Relaxed structures from a DFT study of Co substituting for Si at the coincidence interface of B20 CoSi(001) with bcc Ta(110)

They can include metastable forms and reference structures, such as a clean host or a free molecule. Learned potentials proposed many of the starting structures, and made any amorphous part.

A periodic cell (Co73Si71Ta60, net moment 2.7 μB), relaxed in r2SCAN with the first 39 atoms held:
204
Lattice="8.7644 0 0 -4.3822 13.1466 0 -0.8282 -0.6811 22.8936" pbc="T T T"
Ta 6.814 1.23 19.333
Ta 3.39 11.872 19.344
Ta 4.036 1.223 19.433
Ta 3.067 3.836 19.439
Ta -1.591 9.248 19.395
Ta 0.177 3.867 19.543
Ta 2.211 6.533 19.49
Ta -0.606 6.578 19.518
Ta 4.35 9.303 19.473
Ta -2.513 11.923 19.539
Ta 1.364 9.167 19.638
Ta 0.454 11.748 19.551
Ta 1.081 1.313 19.651
Ta 6.048 3.891 19.733
Ta 5.11 6.6 19.804
Co 3.717 -0.098 21.542
Co -0.499 -0.012 21.451
Si -1.279 2.252 21.52
Si 2.817 10.682 21.502
Si -1.36 10.786 21.539
Si 2.891 2.192 21.569
Co 3.928 4.419 21.622
Co 3.657 8.494 21.63
Co -0.564 8.584 21.593
Co -0.596 4.449 21.699
Si 6.008 -0.083 21.807
Si -1.608 6.481 21.771
Si 2.978 6.429 21.852
Si -2.849 8.643 21.866
Si 1.578 -0.127 22.225
Co 5.139 2.089 22.169
Si 1.641 4.307 22.166
Co -3.723 10.828 22.197
Co 0.769 2.182 22.435
Si 5.997 4.259 22.443
Co 0.708 6.452 22.447
Si 1.542 8.58 22.363
Co 0.722 10.879 22.38
Co 5.092 6.525 22.614
Co 8.102 1.842 0.709
Si -4.155 12.856 0.736
Co 3.755 1.875 0.769
Co -0.686 10.577 0.75
Co 3.733 10.622 0.79
Si 0.221 12.846 0.82
Si 0.235 4.097 0.908
Si 4.655 4.064 0.859
Co 3.731 6.164 0.945
Si 0.211 8.461 0.902
Co -0.661 6.25 0.957
Si 4.599 8.476 0.974
Si 1.595 1.884 1.622
Si 5.989 1.881 1.556
Si -2.8 10.663 1.579
Si 1.577 10.661 1.639
Co 6.843 4.013 1.749
Si 1.589 6.266 1.716
Co -1.933 12.797 1.653
Co 2.493 12.793 1.686
Co 2.492 4.011 1.76
Si 5.974 6.264 1.786
Co -1.903 8.419 1.816
Co 2.448 8.414 1.768
Co 0.265 0.583 2.933
Co 4.669 0.581 2.947
Si -0.594 2.704 3.039
Co 0.264 9.362 3.012
Co 4.665 9.365 3.031
Si -0.611 11.496 2.999
Si 3.79 11.498 3.021
Si 3.804 2.704 3.053
Co 0.289 4.94 3.053
Co 4.659 4.925 3.056
Si -0.59 7.103 3.127
Si 3.776 7.092 3.111
Si 2.421 0.539 3.821
Si 6.804 0.544 3.831
Co 1.544 2.76 3.912
Co 5.931 2.76 3.92
Si 2.429 4.892 3.913
Si 6.806 4.886 3.914
Si -1.973 9.307 3.892
Si 2.407 9.297 3.874
Co -2.839 11.56 3.883
Co 1.534 11.55 3.88
Co 1.552 7.138 3.963
Co 5.919 7.141 3.972
Co -0.642 1.864 5.2
Co 3.73 1.851 5.197
Co -0.652 6.215 5.235
Si 0.223 8.467 5.249
Co -0.641 10.639 5.161
Co 3.731 10.629 5.16
Si -4.155 12.876 5.215
Si 0.227 12.882 5.211
Si 0.238 4.083 5.282
Si 4.612 4.074 5.295
Co 3.743 6.218 5.251
Si 4.602 8.473 5.253
Si -2.787 10.674 6.001
Si 1.595 10.669 6.016
Si 1.602 1.924 6.078
Si 5.977 1.905 6.059
Si 1.608 6.28 6.106
Si 5.985 6.277 6.122
Co -1.907 8.397 6.111
Co 2.472 8.418 6.116
Co 2.467 12.819 6.068
Co -1.919 12.856 6.091
Co 2.47 4.039 6.181
Co 6.844 4.044 6.173
Co 0.304 9.341 7.348
Co 4.672 9.364 7.339
Si -0.582 11.524 7.347
Co 0.293 0.608 7.373
Co 4.64 0.619 7.39
Co 0.292 4.988 7.42
Co 4.699 4.97 7.447
Si 3.767 11.478 7.419
Si 3.751 2.723 7.535
Si -0.569 2.764 7.473
Si -0.608 7.072 7.538
Si 3.821 7.136 7.496
Si 6.786 0.508 8.2
Si -1.963 9.267 8.185
Si 2.459 9.314 8.222
Co -2.844 11.534 8.156
Co 1.539 11.544 8.213
Si 2.401 0.569 8.322
Co 5.896 2.758 8.308
Co 1.547 7.136 8.337
Co 1.527 2.795 8.398
Si -1.905 4.915 8.354
Si 2.398 4.913 8.351
Co 5.946 7.172 8.394
Co -0.63 10.609 9.39
Co -0.699 1.798 9.509
Co 3.793 6.25 9.616
Co 3.775 10.577 9.63
Si -4.112 12.836 9.602
Co 3.784 1.788 9.725
Si 0.244 8.475 9.682
Si 4.635 4.047 9.78
Si 0.246 12.792 9.81
Co -0.562 6.131 9.885
Si -2.742 10.567 10.167
Si 4.657 8.473 10.273
Si 1.435 10.622 10.286
Si 6.039 1.712 10.419
Si 0.319 3.808 10.399
Co 2.381 8.541 10.374
Co -1.942 12.576 10.351
Co 2.528 12.671 10.366
Co 6.759 3.931 10.458
Co 2.575 4.031 10.541
Si 5.941 6.222 10.483
Si 1.767 6.346 10.528
Co -1.819 8.526 10.472
Co 1.426 1.582 10.568
Ta -0.594 10.47 12.219
Ta 0.082 -0.11 12.318
Ta 4.153 5.231 12.366
Ta 0.351 7.824 12.377
Ta 5.857 0.02 12.497
Ta 3.019 0.051 12.535
Ta -0.865 2.481 12.456
Ta 4.923 2.706 12.484
Ta 3.266 7.766 12.549
Ta -3.491 10.325 12.529
Ta 2.473 10.438 12.517
Ta 2.052 2.646 12.601
Ta -1.62 5.15 12.572
Ta -2.608 7.737 12.648
Ta 1.156 5.201 12.668
Ta 0.454 11.745 14.749
Ta 1.042 1.245 14.797
Ta 3.99 1.29 14.819
Ta 6.886 1.286 14.817
Ta 1.369 9.132 14.798
Ta -1.52 9.184 14.81
Ta -2.452 11.779 14.787
Ta 3.396 11.801 14.78
Ta 0.158 3.883 14.9
Ta 3.135 3.937 14.888
Ta 6.024 3.907 14.889
Ta -0.679 6.542 14.883
Ta 2.219 6.538 14.925
Ta 5.138 6.5 14.912
Ta 4.282 9.155 14.869
Ta 2.95 -0.057 17.118
Ta 0.06 -0.016 17.113
Ta 5.841 -0.049 17.076
Ta -0.857 2.583 17.147
Ta -3.442 10.498 17.141
Ta -0.526 10.509 17.109
Ta 2.363 10.468 17.14
Ta 2.058 2.565 17.172
Ta 5.001 2.626 17.2
Ta 1.194 5.237 17.199
Ta -2.6 7.827 17.209
Ta 0.334 7.892 17.202
Ta 3.257 7.864 17.214
Ta -1.717 5.204 17.271
Ta 4.157 5.265 17.268

A periodic cell (Co73Si71Ta60, net moment 3.1 μB), relaxed in r2SCAN with the first 39 atoms held:
204
Lattice="8.7644 0 0 -4.3822 13.1466 0 -0.8282 -0.6811 22.8936" pbc="T T T"
Ta 6.814 1.23 19.333
Ta 3.39 11.872 19.344
Ta 4.036 1.223 19.433
Ta 3.067 3.836 19.439
Ta -1.591 9.248 19.395
Ta 0.177 3.867 19.543
Ta 2.211 6.533 19.49
Ta -0.606 6.578 19.518
Ta 4.35 9.303 19.473
Ta -2.513 11.923 19.539
Ta 1.364 9.167 19.638
Ta 0.454 11.748 19.551
Ta 1.081 1.313 19.651
Ta 6.048 3.891 19.733
Ta 5.11 6.6 19.804
Co 3.717 -0.098 21.542
Co -0.499 -0.012 21.451
Si -1.279 2.252 21.52
Si 2.817 10.682 21.502
Si -1.36 10.786 21.539
Si 2.891 2.192 21.569
Co 3.928 4.419 21.622
Co 3.657 8.494 21.63
Co -0.564 8.584 21.593
Co -0.596 4.449 21.699
Si 6.008 -0.083 21.807
Si -1.608 6.481 21.771
Si 2.978 6.429 21.852
Si -2.849 8.643 21.866
Si 1.578 -0.127 22.225
Co 5.139 2.089 22.169
Si 1.641 4.307 22.166
Co -3.723 10.828 22.197
Co 0.769 2.182 22.435
Si 5.997 4.259 22.443
Co 0.708 6.452 22.447
Si 1.542 8.58 22.363
Co 0.722 10.879 22.38
Co 5.092 6.525 22.614
Co 8.102 1.837 0.708
Si -4.157 12.853 0.738
Co 3.753 1.873 0.77
Co -0.689 10.571 0.75
Co 3.731 10.617 0.79
Si 0.219 12.843 0.82
Si 0.233 4.092 0.909
Si 4.655 4.058 0.858
Co 3.73 6.159 0.944
Si 0.209 8.455 0.902
Co -0.661 6.245 0.958
Si 4.595 8.47 0.974
Si 1.594 1.879 1.625
Si 5.986 1.875 1.556
Si -2.803 10.657 1.582
Si 1.571 10.652 1.638
Co 6.842 4.005 1.75
Si 1.587 6.255 1.716
Co -1.933 12.789 1.652
Co 2.489 12.785 1.689
Co 2.494 4.004 1.757
Si 5.971 6.254 1.784
Co -1.906 8.41 1.817
Co 2.445 8.405 1.768
Co 0.261 0.573 2.933
Co 4.666 0.571 2.949
Si -0.596 2.693 3.042
Co 0.26 9.349 3.013
Co 4.662 9.352 3.031
Si -0.615 11.484 2.999
Si 3.785 11.487 3.022
Si 3.801 2.693 3.054
Co 0.287 4.927 3.056
Co 4.656 4.915 3.056
Si -0.593 7.089 3.13
Si 3.77 7.079 3.112
Si 2.417 0.526 3.818
Si 6.8 0.534 3.833
Co 1.542 2.749 3.916
Co 5.929 2.748 3.924
Si 2.425 4.877 3.916
Si 6.805 4.871 3.918
Si -1.978 9.288 3.894
Si 2.4 9.28 3.876
Co -2.846 11.543 3.882
Co 1.53 11.536 3.879
Co 1.548 7.121 3.967
Co 5.914 7.125 3.97
Co -0.648 1.85 5.204
Co 3.725 1.837 5.197
Co -0.646 6.197 5.239
Co 3.737 6.202 5.25
Co -0.644 10.618 5.157
Co 3.724 10.607 5.159
Si -4.163 12.861 5.209
Si 0.226 12.868 5.209
Si 0.234 4.064 5.293
Si 4.607 4.056 5.298
Si 0.219 8.449 5.255
Si 4.594 8.451 5.255
Si -2.796 10.648 5.998
Si 1.59 10.655 6.021
Si 1.597 1.9 6.077
Si 5.974 1.895 6.073
Si 5.98 6.245 6.114
Si 1.604 6.25 6.113
Co -1.917 8.375 6.114
Co 2.467 8.396 6.119
Co -1.929 12.826 6.066
Co 2.462 12.812 6.067
Co 2.468 4.008 6.183
Co 6.848 4.025 6.171
Co 4.666 9.335 7.35
Si -0.59 11.503 7.332
Co 0.28 0.594 7.366
Co 4.628 0.589 7.376
Co 4.683 4.943 7.447
Co 0.284 4.951 7.448
Co 0.305 9.326 7.351
Si 3.743 11.459 7.391
Si -0.581 2.739 7.506
Si -0.602 7.049 7.526
Si 3.824 7.123 7.515
Si 3.752 2.69 7.556
Co -2.876 11.509 8.145
Si 6.777 0.517 8.213
Si -1.972 9.229 8.193
Si 2.465 9.276 8.234
Co 1.518 11.559 8.212
Si 2.43 0.5 8.264
Co 5.908 2.721 8.329
Si 2.394 4.883 8.339
Co 1.547 7.12 8.331
Co 1.53 2.749 8.43
Si -1.938 4.889 8.361
Co 5.968 7.128 8.364
Co -0.656 10.618 9.378
Co -0.642 1.78 9.587
Co 3.775 6.166 9.582
Si 0.245 8.47 9.643
Co 3.697 10.614 9.594
Si -4.172 12.78 9.557
Co 3.688 1.741 9.797
Si 4.604 4.009 9.791
Co -0.62 6.142 9.846
Si 0.188 12.773 9.889
Si -2.779 10.473 10.126
Si 0.252 3.978 10.264
Co 4.627 8.516 10.349
Si 1.394 10.637 10.277
Co -2.057 12.54 10.339
Si 6.029 1.718 10.422
Co 2.308 8.569 10.405
Co 2.495 12.682 10.368
Si 1.461 1.609 10.496
Co 6.719 3.941 10.48
Si 1.766 6.357 10.515
Si 5.875 6.355 10.504
Co -1.733 8.506 10.512
Co 2.524 3.995 10.557
Ta -0.605 10.518 12.221
Ta 0.041 -0.099 12.29
Ta -0.84 2.535 12.436
Ta 4.155 5.261 12.352
Ta 0.357 7.858 12.36
Ta 5.828 0.04 12.503
Ta 2.995 0.098 12.487
Ta 4.938 2.738 12.491
Ta 3.276 7.793 12.548
Ta -3.494 10.366 12.502
Ta 2.477 10.461 12.501
Ta -1.642 5.191 12.56
Ta 2.086 2.697 12.67
Ta 1.139 5.214 12.655
Ta -2.574 7.789 12.685
Ta 1.039 1.27 14.805
Ta 4.002 1.299 14.827
Ta 6.893 1.314 14.809
Ta -1.522 9.228 14.828
Ta 1.37 9.158 14.795
Ta -2.449 11.816 14.781
Ta 0.456 11.768 14.751
Ta 3.401 11.826 14.77
Ta 0.152 3.91 14.902
Ta 6.023 3.932 14.891
Ta 3.139 3.963 14.908
Ta 5.133 6.526 14.909
Ta -0.682 6.574 14.871
Ta 2.216 6.563 14.911
Ta 4.28 9.183 14.866
Ta 0.061 -0.002 17.108
Ta 2.951 -0.045 17.119
Ta 5.842 -0.034 17.073
Ta -0.86 2.595 17.149
Ta -3.441 10.512 17.14
Ta -0.525 10.521 17.109
Ta 2.367 10.479 17.136
Ta 2.057 2.577 17.177
Ta 5.005 2.64 17.206
Ta 1.191 5.251 17.196
Ta -2.601 7.843 17.209
Ta 0.335 7.905 17.201
Ta 3.254 7.88 17.211
Ta -1.719 5.219 17.263
Ta 4.156 5.281 17.267

A periodic cell (Co73Si71Ta60, net moment 3.9 μB), relaxed in r2SCAN with the first 39 atoms held:
204
Lattice="8.7644 0 0 -4.3822 13.1466 0 -0.8282 -0.6811 22.8936" pbc="T T T"
Ta 6.814 1.23 19.333
Ta 3.39 11.872 19.344
Ta 4.036 1.223 19.433
Ta 3.067 3.836 19.439
Ta -1.591 9.248 19.395
Ta 0.177 3.867 19.543
Ta 2.211 6.533 19.49
Ta -0.606 6.578 19.518
Ta 4.35 9.303 19.473
Ta -2.513 11.923 19.539
Ta 1.364 9.167 19.638
Ta 0.454 11.748 19.551
Ta 1.081 1.313 19.651
Ta 6.048 3.891 19.733
Ta 5.11 6.6 19.804
Co 3.717 -0.098 21.542
Co -0.499 -0.012 21.451
Si -1.279 2.252 21.52
Si 2.817 10.682 21.502
Si -1.36 10.786 21.539
Si 2.891 2.192 21.569
Co 3.928 4.419 21.622
Co 3.657 8.494 21.63
Co -0.564 8.584 21.593
Co -0.596 4.449 21.699
Si 6.008 -0.083 21.807
Si -1.608 6.481 21.771
Si 2.978 6.429 21.852
Si -2.849 8.643 21.866
Si 1.578 -0.127 22.225
Co 5.139 2.089 22.169
Si 1.641 4.307 22.166
Co -3.723 10.828 22.197
Co 0.769 2.182 22.435
Si 5.997 4.259 22.443
Co 0.708 6.452 22.447
Si 1.542 8.58 22.363
Co 0.722 10.879 22.38
Co 5.092 6.525 22.614
Co 8.096 1.84 0.709
Co -0.693 10.576 0.749
Si -4.162 12.855 0.737
Co 3.75 1.873 0.77
Co 3.727 10.622 0.791
Si 0.214 12.843 0.819
Si 0.23 4.095 0.909
Si 4.65 4.062 0.859
Co 3.725 6.162 0.945
Si 0.204 8.458 0.902
Co -0.668 6.248 0.958
Si 4.593 8.473 0.975
Si 1.587 1.883 1.623
Si 5.982 1.881 1.558
Si -2.807 10.66 1.581
Si 1.567 10.657 1.638
Si 1.582 6.261 1.717
Co -1.939 12.795 1.653
Co 2.481 12.79 1.688
Co 2.488 4.01 1.759
Co 6.836 4.01 1.75
Si 5.965 6.26 1.786
Co -1.912 8.414 1.817
Co 2.439 8.411 1.768
Co 0.251 0.58 2.934
Co 4.661 0.58 2.948
Si -0.606 2.7 3.043
Co 0.254 9.357 3.013
Co 4.653 9.362 3.031
Si -0.621 11.491 2.998
Si 3.778 11.497 3.021
Si 3.792 2.701 3.055
Co 0.275 4.936 3.055
Co 4.647 4.922 3.056
Si -0.603 7.097 3.13
Si 3.763 7.088 3.111
Si 2.407 0.536 3.818
Si 6.792 0.541 3.837
Co 1.53 2.755 3.915
Co 5.919 2.759 3.927
Si 2.413 4.885 3.914
Si 6.795 4.882 3.917
Si -1.985 9.299 3.891
Si 2.393 9.293 3.874
Co -2.855 11.555 3.881
Co 1.523 11.552 3.88
Co 1.539 7.132 3.964
Co 5.904 7.133 3.973
Co -0.664 1.855 5.206
Co 3.712 1.853 5.198
Co -0.662 6.208 5.244
Co 3.722 6.212 5.249
Si 0.208 8.461 5.249
Co -0.651 10.631 5.155
Co 3.709 10.631 5.16
Si -4.179 12.871 5.219
Si 0.217 12.881 5.207
Si 0.217 4.071 5.29
Si 4.596 4.071 5.301
Si 4.584 8.467 5.25
Si -2.804 10.66 5.989
Si 1.577 10.672 6.023
Si 1.575 1.908 6.075
Si 5.966 1.912 6.074
Si 1.586 6.27 6.108
Si 5.963 6.265 6.124
Co -1.926 8.388 6.108
Co 2.455 8.413 6.108
Co -1.932 12.838 6.058
Co 2.442 12.828 6.105
Co 2.44 4.024 6.187
Co 6.838 4.043 6.173
Co 0.286 9.334 7.347
Co 4.651 9.359 7.332
Si -0.591 11.516 7.337
Co 0.25 0.61 7.379
Co 4.634 0.615 7.376
Co 0.275 4.97 7.442
Si 3.735 11.474 7.416
Si -0.612 2.745 7.518
Si 3.738 2.717 7.53
Co 4.661 4.961 7.452
Si -0.627 7.069 7.532
Si 3.8 7.128 7.498
Co -2.865 11.508 8.136
Si 2.398 0.504 8.229
Si -1.976 9.263 8.178
Si 2.433 9.303 8.209
Co 1.512 11.562 8.232
Si 6.731 0.544 8.31
Co 5.892 2.754 8.315
Si -1.952 4.913 8.349
Si 2.392 4.904 8.347
Co 1.536 7.13 8.325
Co 1.488 2.785 8.419
Co 5.917 7.167 8.393
Co -0.644 10.624 9.389
Co -0.651 1.8 9.622
Co 3.767 6.224 9.62
Co 3.746 10.539 9.608
Si -4.16 12.771 9.554
Co 3.61 1.756 9.672
Si 0.224 8.473 9.663
Si 4.593 3.955 9.816
Co -0.618 6.16 9.838
Si 0.215 12.811 9.988
Si -2.764 10.558 10.146
Si 0.24 3.992 10.266
Si 4.641 8.461 10.277
Si 1.417 10.593 10.275
Co -2.031 12.597 10.312
Co 2.362 8.523 10.362
Co 2.56 12.603 10.409
Si 1.457 1.634 10.501
Co 5.897 1.605 10.505
Co 6.716 3.916 10.466
Co 2.509 4.026 10.545
Si 5.913 6.218 10.482
Si 1.726 6.345 10.51
Co -1.83 8.53 10.465
Ta -0.591 10.518 12.21
Ta 0.063 -0.114 12.293
Ta -0.815 2.5 12.406
Ta 4.173 5.218 12.356
Ta 0.345 7.841 12.367
Ta 3.041 0.105 12.467
Ta 5.03 2.691 12.478
Ta 3.268 7.753 12.539
Ta -3.483 10.347 12.516
Ta 2.481 10.425 12.499
Ta 5.881 -0.015 12.559
Ta -1.614 5.158 12.569
Ta -2.608 7.747 12.642
Ta 2.134 2.701 12.678
Ta 1.156 5.203 12.666
Ta 1.071 1.254 14.802
Ta 4.03 1.274 14.823
Ta 6.92 1.298 14.814
Ta 1.373 9.134 14.791
Ta -1.517 9.197 14.803
Ta 0.465 11.739 14.766
Ta -2.434 11.796 14.768
Ta 3.419 11.805 14.772
Ta 0.178 3.886 14.9
Ta 3.165 3.945 14.909
Ta 6.05 3.917 14.895
Ta -0.67 6.549 14.874
Ta 2.225 6.544 14.924
Ta 5.146 6.506 14.9
Ta 4.287 9.157 14.861
Ta 2.961 -0.058 17.119
Ta 0.075 -0.012 17.109
Ta 5.852 -0.05 17.081
Ta -3.436 10.5 17.135
Ta -0.522 10.508 17.108
Ta 2.373 10.465 17.14
Ta -0.845 2.589 17.15
Ta 2.072 2.566 17.175
Ta 5.017 2.626 17.207
Ta 1.2 5.242 17.198
Ta -2.598 7.831 17.206
Ta 0.337 7.895 17.198
Ta 3.261 7.867 17.212
Ta -1.707 5.21 17.269
Ta 4.166 5.27 17.269

A periodic cell (Co73Si71Ta60, net moment 5.8 μB), relaxed in r2SCAN with the first 39 atoms held:
204
Lattice="8.7644 0 0 -4.3822 13.1466 0 -0.8282 -0.6811 22.8936" pbc="T T T"
Ta 6.814 1.23 19.333
Ta 3.39 11.872 19.344
Ta 4.036 1.223 19.433
Ta 3.067 3.836 19.439
Ta -1.591 9.248 19.395
Ta 0.177 3.867 19.543
Ta 2.211 6.533 19.49
Ta -0.606 6.578 19.518
Ta 4.35 9.303 19.473
Ta -2.513 11.923 19.539
Ta 1.364 9.167 19.638
Ta 0.454 11.748 19.551
Ta 1.081 1.313 19.651
Ta 6.048 3.891 19.733
Ta 5.11 6.6 19.804
Co 3.717 -0.098 21.542
Co -0.499 -0.012 21.451
Si -1.279 2.252 21.52
Si 2.817 10.682 21.502
Si -1.36 10.786 21.539
Si 2.891 2.192 21.569
Co 3.928 4.419 21.622
Co 3.657 8.494 21.63
Co -0.564 8.584 21.593
Co -0.596 4.449 21.699
Si 6.008 -0.083 21.807
Si -1.608 6.481 21.771
Si 2.978 6.429 21.852
Si -2.849 8.643 21.866
Si 1.578 -0.127 22.225
Co 5.139 2.089 22.169
Si 1.641 4.307 22.166
Co -3.723 10.828 22.197
Co 0.769 2.182 22.435
Si 5.997 4.259 22.443
Co 0.708 6.452 22.447
Si 1.542 8.58 22.363
Co 0.722 10.879 22.38
Co 5.092 6.525 22.614
Co 8.102 1.84 0.71
Co -0.687 10.577 0.749
Si -4.157 12.855 0.738
Co 3.751 1.875 0.77
Co 3.734 10.621 0.791
Si 0.224 12.846 0.821
Si 0.235 4.097 0.912
Si 4.658 4.06 0.86
Co 3.732 6.159 0.944
Si 0.211 8.459 0.902
Co -0.662 6.249 0.958
Si 4.598 8.476 0.974
Si 1.597 1.887 1.629
Si 5.99 1.88 1.559
Si -2.801 10.661 1.581
Si 1.577 10.66 1.639
Si 1.587 6.262 1.718
Co -1.929 12.794 1.653
Co 2.492 12.795 1.691
Co 2.499 4.01 1.758
Co 6.844 4.008 1.752
Si 5.974 6.259 1.788
Co -1.904 8.414 1.816
Co 2.448 8.409 1.768
Co 0.268 0.583 2.933
Co 4.67 0.582 2.949
Si -0.591 2.703 3.049
Co 0.262 9.358 3.012
Co 4.665 9.36 3.03
Si -0.61 11.493 3
Si 3.791 11.497 3.016
Si 3.803 2.702 3.059
Co 0.287 4.937 3.061
Co 4.654 4.922 3.058
Si -0.593 7.097 3.132
Si 3.771 7.086 3.113
Si 2.421 0.538 3.821
Si 6.808 0.546 3.836
Co 1.546 2.761 3.925
Co 5.931 2.76 3.931
Si 2.425 4.888 3.922
Si 6.806 4.882 3.922
Si -1.974 9.3 3.892
Si 2.402 9.292 3.874
Co 1.538 11.548 3.877
Co -2.841 11.558 3.879
Co 1.548 7.133 3.968
Co 5.915 7.13 3.973
Co 3.729 10.625 5.15
Co 3.726 1.846 5.199
Co -0.636 1.863 5.214
Co -0.649 6.212 5.245
Si 4.593 8.464 5.247
Co -0.641 10.637 5.16
Si -4.15 12.877 5.217
Si 0.236 12.877 5.205
Si 0.238 4.08 5.303
Si 4.609 4.07 5.31
Co 3.732 6.215 5.255
Si 0.218 8.464 5.252
Si -2.786 10.665 5.99
Si 1.597 10.671 6.017
Si 1.613 1.922 6.093
Si 5.988 1.911 6.078
Si 1.596 6.272 6.121
Si 5.974 6.26 6.124
Co -1.92 8.381 6.108
Co 2.464 8.415 6.114
Co -1.912 12.839 6.083
Co 2.477 12.831 6.068
Co 2.473 4.033 6.199
Co 6.845 4.045 6.176
Co 4.642 0.608 7.347
Co 0.293 9.341 7.345
Co 4.671 9.355 7.326
Co 0.32 0.61 7.376
Si -0.552 11.54 7.37
Si 3.762 11.472 7.387
Si -0.575 2.753 7.499
Co 0.28 4.975 7.456
Co 4.668 4.976 7.465
Si -0.613 7.072 7.542
Si 3.802 7.14 7.502
Si 3.739 2.699 7.575
Co -2.857 11.529 8.132
Si 6.749 0.509 8.247
Si -1.959 9.264 8.162
Si 2.431 9.319 8.222
Co 1.583 11.543 8.188
Si 2.514 0.505 8.336
Co 5.884 2.732 8.337
Co 1.539 7.166 8.341
Co 1.54 2.776 8.445
Si -1.937 4.898 8.358
Si 2.39 4.928 8.36
Co 5.926 7.174 8.396
Co -0.681 10.612 9.388
Si -4.136 12.791 9.534
Co -0.643 1.807 9.554
Co 3.765 6.274 9.63
Co 3.741 10.553 9.597
Si 0.217 8.518 9.691
Si 4.589 4.066 9.78
Co 3.634 1.888 9.942
Co -0.633 6.177 9.854
Co 4.578 -0.266 9.958
Si -2.791 10.518 10.112
Si 0.243 3.997 10.253
Si 4.606 8.479 10.331
Si 1.37 10.801 10.296
Si 6.035 1.652 10.402
Co 2.319 8.623 10.413
Co -2.106 12.553 10.386
Co 2.647 12.676 10.385
Si 1.411 1.625 10.502
Co 6.702 3.925 10.468
Si 5.907 6.238 10.496
Si 1.717 6.402 10.522
Co -1.852 8.519 10.471
Co 2.513 4.102 10.562
Ta -0.601 10.504 12.202
Ta 0.049 -0.106 12.308
Ta -0.841 2.502 12.406
Ta 4.162 5.234 12.383
Ta 0.317 7.831 12.386
Ta 5.816 -0.034 12.457
Ta 2.984 0.086 12.497
Ta 4.939 2.695 12.469
Ta -3.477 10.38 12.506
Ta 2.486 10.425 12.502
Ta -1.639 5.157 12.578
Ta 3.24 7.752 12.562
Ta 2.093 2.694 12.66
Ta 1.138 5.208 12.658
Ta -2.633 7.754 12.657
Ta 0.448 11.743 14.748
Ta 1.045 1.258 14.798
Ta 4.008 1.275 14.81
Ta 6.896 1.282 14.78
Ta 1.358 9.139 14.798
Ta -1.536 9.194 14.816
Ta -2.456 11.795 14.775
Ta 3.395 11.804 14.767
Ta 0.151 3.888 14.903
Ta 3.136 3.94 14.907
Ta 6.021 3.898 14.883
Ta -0.69 6.548 14.884
Ta 2.209 6.543 14.932
Ta 5.131 6.505 14.917
Ta 4.271 9.165 14.865
Ta 2.95 -0.058 17.116
Ta 0.061 -0.011 17.107
Ta 5.84 -0.046 17.068
Ta -0.858 2.584 17.142
Ta -3.445 10.502 17.137
Ta -0.531 10.509 17.107
Ta 2.362 10.473 17.136
Ta 2.058 2.564 17.175
Ta 5.004 2.622 17.199
Ta 1.19 5.238 17.2
Ta -2.608 7.831 17.209
Ta 0.328 7.894 17.202
Ta 3.252 7.87 17.213
Ta -1.718 5.204 17.27
Ta 4.156 5.265 17.269
